Relaxed point defects in Ti2GeSi3 (Pmmn)

Each is one defect in a periodic cell, named by the atoms that it adds and removes. Nearby atoms may have rearranged, and its site needn't be the most stable one. Unless it was free, the lattice is the bulk crystal's, which may come from another functional.

Pd in place of one Ti atom (Ge16PdSi48Ti31), relaxed in r2SCAN:
96
Lattice="7.1059 -7.164 0 0 -14.3279 0 0 -28.6558 -13.816" pbc="T T T"
Si 6.212 -45.664 -13.805
Si 4.444 -43.885 -13.805
Si 6.214 -42.088 -13.809
Si 4.444 -40.291 -13.805
Si 2.67 -38.5 -13.805
Si 6.212 -38.513 -13.805
Si 0.888 -36.712 -13.81
Si 4.438 -36.721 -13.805
Si 2.668 -34.924 -13.809
Si 0.888 -33.136 -13.81
Si 4.438 -33.127 -13.805
Si 2.67 -31.349 -13.805
Pd 0.888 -27.76 -12.408
Ti 4.432 -42.088 -11.81
Ti 0.888 -38.486 -11.808
Ti 4.441 -38.506 -11.793
Ti 0.888 -34.924 -11.811
Ti 4.451 -34.924 -11.81
Ti 0.888 -31.362 -11.808
Ti 4.441 -31.342 -11.793
Ge 6.206 -40.303 -11.142
Ge 2.676 -36.71 -11.142
Ge 6.279 -36.674 -11.14
Ge 6.279 -33.175 -11.14
Ge 2.676 -33.139 -11.142
Ge 2.604 -29.51 -11.14
Ge 6.206 -29.546 -11.142
Ge 2.604 -26.011 -11.14
Si 6.208 -38.501 -9.485
Si 2.668 -34.924 -9.456
Si 2.674 -31.337 -9.485
Si 6.208 -31.348 -9.485
Si 6.214 -27.76 -9.456
Si 2.674 -24.184 -9.485
Si 6.235 -34.924 -9.43
Si 2.647 -27.76 -9.43
Ti 4.435 -36.709 -8.862
Ti 0.888 -33.132 -8.878
Ti 4.435 -33.14 -8.862
Ti 4.448 -29.545 -8.862
Ti 4.448 -25.976 -8.862
Ti 0.888 -22.389 -8.878
Ti 0.888 -29.58 -8.849
Ti 0.888 -25.941 -8.849
Si 6.21 -33.138 -6.885
Si 4.441 -31.342 -6.898
Si 6.219 -29.557 -6.897
Si 2.673 -29.546 -6.885
Si 0.888 -27.76 -6.886
Si 4.446 -27.76 -6.887
Si 2.673 -25.974 -6.885
Si 6.219 -25.963 -6.897
Si 0.888 -24.19 -6.897
Si 4.441 -24.178 -6.898
Si 2.664 -22.393 -6.897
Si 6.21 -22.382 -6.885
Si 0.888 -20.596 -6.898
Si 4.436 -20.596 -6.887
Si 2.664 -18.799 -6.897
Si 0.888 -17.003 -6.897
Ti 6.221 -27.76 -4.914
Ti 2.664 -24.178 -4.91
Ti 6.218 -24.179 -4.91
Ti 2.661 -20.596 -4.914
Ti 6.216 -20.596 -4.903
Ti 2.664 -17.015 -4.91
Ti 6.218 -17.014 -4.91
Ti 2.666 -13.432 -4.903
Si 4.445 -25.968 -4.346
Si 0.888 -22.384 -4.344
Si 4.437 -22.389 -4.346
Si 0.888 -18.808 -4.344
Si 4.437 -18.804 -4.346
Si 0.888 -15.225 -4.339
Si 4.445 -15.225 -4.346
Si 0.888 -11.64 -4.339
Ge 4.441 -24.178 -2.655
Ge 0.888 -20.596 -2.651
Ge 4.432 -20.596 -2.661
Ge 0.888 -17.023 -2.664
Ge 4.441 -17.014 -2.655
Ge 0.888 -13.432 -2.652
Ge 4.45 -13.432 -2.661
Ge 0.888 -9.842 -2.664
Ti 6.211 -22.398 -2.007
Ti 2.665 -18.804 -1.994
Ti 6.211 -18.795 -2.007
Ti 2.671 -15.234 -2.007
Ti 6.218 -15.225 -1.994
Ti 2.671 -11.631 -2.007
Ti 6.218 -11.64 -1.994
Ti 2.665 -8.061 -1.994
Si 6.131 -20.596 -0.111
Si 0.888 -15.312 -0.09
Si 2.751 -13.432 -0.111
Si 0.888 -11.553 -0.09

Pd in place of one Ge atom (Ge15PdSi48Ti32), relaxed in r2SCAN:
96
Lattice="7.1059 -7.164 0 0 -14.3279 0 0 -28.6558 -13.816" pbc="T T T"
Si 6.215 -42.088 -13.814
Si 2.667 -34.924 -13.814
Ti 4.44 -42.088 -11.816
Ti 0.888 -38.499 -11.811
Ti 4.441 -38.506 -11.806
Ti 0.888 -34.924 -11.814
Ti 4.442 -34.924 -11.816
Ti 0.888 -31.35 -11.811
Ti 4.441 -31.342 -11.806
Ti 0.888 -27.76 -11.836
Ge 6.216 -40.299 -11.161
Ge 2.666 -36.714 -11.161
Ge 6.225 -36.712 -11.172
Ge 2.666 -33.135 -11.161
Ge 6.225 -33.136 -11.172
Ge 2.658 -29.548 -11.172
Ge 6.216 -29.55 -11.161
Ge 2.658 -25.972 -11.172
Si 6.22 -38.503 -9.478
Si 2.667 -34.924 -9.477
Si 6.219 -34.924 -9.474
Si 2.662 -31.339 -9.478
Si 6.22 -31.346 -9.478
Si 2.664 -27.76 -9.474
Si 6.215 -27.76 -9.477
Si 2.662 -24.182 -9.478
Ti 4.441 -36.718 -8.898
Ti 0.888 -33.134 -8.895
Ti 4.441 -33.131 -8.898
Ti 4.441 -29.554 -8.898
Ti 0.888 -29.548 -8.896
Ti 0.888 -25.972 -8.896
Ti 4.441 -25.967 -8.898
Ti 0.888 -22.387 -8.895
Si 6.217 -33.14 -6.898
Si 4.441 -31.342 -6.909
Si 6.219 -29.556 -6.909
Si 2.666 -29.544 -6.898
Si 0.888 -27.76 -6.878
Si 4.446 -27.76 -6.914
Si 2.666 -25.976 -6.898
Si 6.219 -25.965 -6.909
Si 0.888 -24.187 -6.906
Si 4.441 -24.178 -6.909
Si 2.663 -22.392 -6.909
Si 6.217 -22.38 -6.898
Si 0.888 -20.596 -6.914
Si 4.436 -20.596 -6.914
Si 2.663 -18.801 -6.909
Si 0.888 -17.005 -6.906
Ti 6.215 -27.76 -4.929
Ti 2.655 -24.183 -4.924
Ti 6.227 -24.174 -4.924
Ti 2.667 -20.596 -4.929
Ti 6.187 -20.596 -4.941
Ti 2.655 -17.01 -4.924
Ti 6.227 -17.019 -4.924
Ti 2.696 -13.432 -4.941
Si 0.888 -22.382 -4.354
Si 0.888 -18.811 -4.354
Si 4.443 -25.96 -4.339
Si 4.439 -22.396 -4.339
Si 4.439 -18.796 -4.339
Si 4.443 -15.232 -4.339
Si 0.888 -15.17 -4.187
Si 0.888 -11.695 -4.187
Ge 0.888 -20.596 -2.677
Ge 4.483 -20.596 -2.666
Ge 0.888 -17.043 -2.663
Ge 4.399 -13.432 -2.666
Ge 0.888 -9.822 -2.663
Ge 4.441 -24.178 -2.649
Ge 4.441 -17.014 -2.649
Pd 0.888 -13.432 -2.608
Ti 6.172 -22.455 -1.996
Ti 2.671 -18.819 -1.995
Ti 6.172 -18.738 -1.996
Ti 2.71 -15.291 -1.996
Ti 6.211 -15.21 -1.995
Ti 6.211 -11.655 -1.995
Ti 2.71 -11.574 -1.996
Ti 2.671 -8.046 -1.995
Si 6.24 -20.596 -0.067
Si 0.888 -15.21 -0.054
Si 2.642 -13.432 -0.067
Si 0.888 -11.655 -0.054
Si 4.445 -18.802 -0.002
Si 6.217 -17.009 0
Si 4.438 -15.226 -0.002
Si 4.438 -11.638 -0.002
Si 6.217 -9.855 0
Si 2.665 -9.846 0
Si 0.888 -8.057 0.001
Si 4.445 -8.063 -0.002
Si 0.888 -4.48 0.001
Si 2.665 -2.691 0

Pd in place of one Si atom (Ge16PdSi47Ti32), relaxed in r2SCAN:
96
Lattice="7.1059 -7.164 0 0 -14.3279 0 0 -28.6558 -13.816" pbc="T T T"
Si 4.443 -43.88 -13.813
Si 0.888 -40.307 -13.811
Si 4.443 -40.296 -13.813
Si 0.888 -36.728 -13.813
Si 4.44 -36.717 -13.813
Si 0.888 -33.121 -13.813
Si 4.44 -33.132 -13.813
Si 0.888 -29.542 -13.811
Ti 4.454 -42.088 -11.83
Ti 0.888 -38.512 -11.814
Ti 4.441 -38.506 -11.812
Ti 0.888 -34.924 -11.82
Ti 4.429 -34.924 -11.83
Ti 0.888 -31.337 -11.814
Ti 4.441 -31.342 -11.812
Ti 0.888 -27.76 -11.812
Ge 6.219 -40.296 -11.176
Ge 2.664 -36.716 -11.176
Ge 2.664 -33.132 -11.176
Ge 6.219 -29.552 -11.176
Ge 6.213 -36.684 -11.112
Ge 6.213 -33.165 -11.112
Ge 2.67 -29.52 -11.112
Ge 2.67 -26.001 -11.112
Si 6.201 -38.525 -9.488
Si 2.671 -34.924 -9.488
Si 2.681 -31.361 -9.488
Si 6.201 -31.324 -9.488
Si 6.211 -27.76 -9.488
Si 2.681 -24.16 -9.488
Si 6.292 -34.924 -9.292
Si 2.591 -27.76 -9.292
Ti 0.888 -29.66 -8.96
Ti 0.888 -25.861 -8.96
Ti 4.439 -36.71 -8.896
Ti 0.888 -33.141 -8.902
Ti 4.439 -33.139 -8.896
Ti 4.444 -29.546 -8.896
Ti 4.444 -25.975 -8.896
Ti 0.888 -22.379 -8.902
Si 6.24 -33.153 -6.906
Si 4.441 -31.342 -6.911
Si 2.642 -29.531 -6.906
Si 6.217 -29.55 -6.91
Pd 0.888 -27.76 -6.941
Si 4.437 -27.76 -6.896
Si 2.642 -25.989 -6.906
Si 6.217 -25.971 -6.91
Si 0.888 -24.175 -6.916
Si 4.441 -24.178 -6.911
Si 2.665 -22.386 -6.91
Si 6.24 -22.367 -6.906
Si 0.888 -20.596 -6.91
Si 4.446 -20.596 -6.896
Si 2.665 -18.807 -6.91
Si 0.888 -17.018 -6.916
Ti 6.224 -27.76 -4.916
Ti 2.665 -24.171 -4.921
Ti 6.217 -24.186 -4.921
Ti 2.658 -20.596 -4.916
Ti 6.135 -20.596 -4.862
Ti 2.665 -17.022 -4.921
Ti 6.217 -17.007 -4.921
Ti 2.747 -13.432 -4.862
Si 0.888 -15.189 -4.509
Si 0.888 -11.676 -4.509
Si 4.455 -25.961 -4.329
Si 0.888 -22.387 -4.333
Si 4.428 -22.395 -4.329
Si 0.888 -18.805 -4.333
Si 4.428 -18.797 -4.329
Si 4.455 -15.231 -4.329
Ge 0.888 -20.596 -2.653
Ge 0.888 -16.975 -2.706
Ge 0.888 -13.432 -2.74
Ge 0.888 -9.89 -2.706
Ge 4.441 -24.178 -2.642
Ge 4.424 -20.596 -2.648
Ge 4.441 -17.014 -2.642
Ge 4.459 -13.432 -2.648
Ti 6.215 -22.383 -1.996
Ti 2.653 -18.797 -1.994
Ti 6.215 -18.81 -1.996
Ti 2.668 -15.219 -1.996
Ti 6.23 -15.232 -1.994
Ti 2.668 -11.646 -1.996
Ti 6.23 -11.633 -1.994
Ti 2.653 -8.068 -1.994
Si 6.217 -20.596 -0.002
Si 2.663 -17.002 0.001
Si 6.219 -17.027 0.001
Si 2.666 -13.432 -0.002
Si 6.223 -13.432 -0.001
Si 2.663 -9.863 0.001
Si 6.219 -9.838 0.001
Si 2.659 -6.268 -0.001
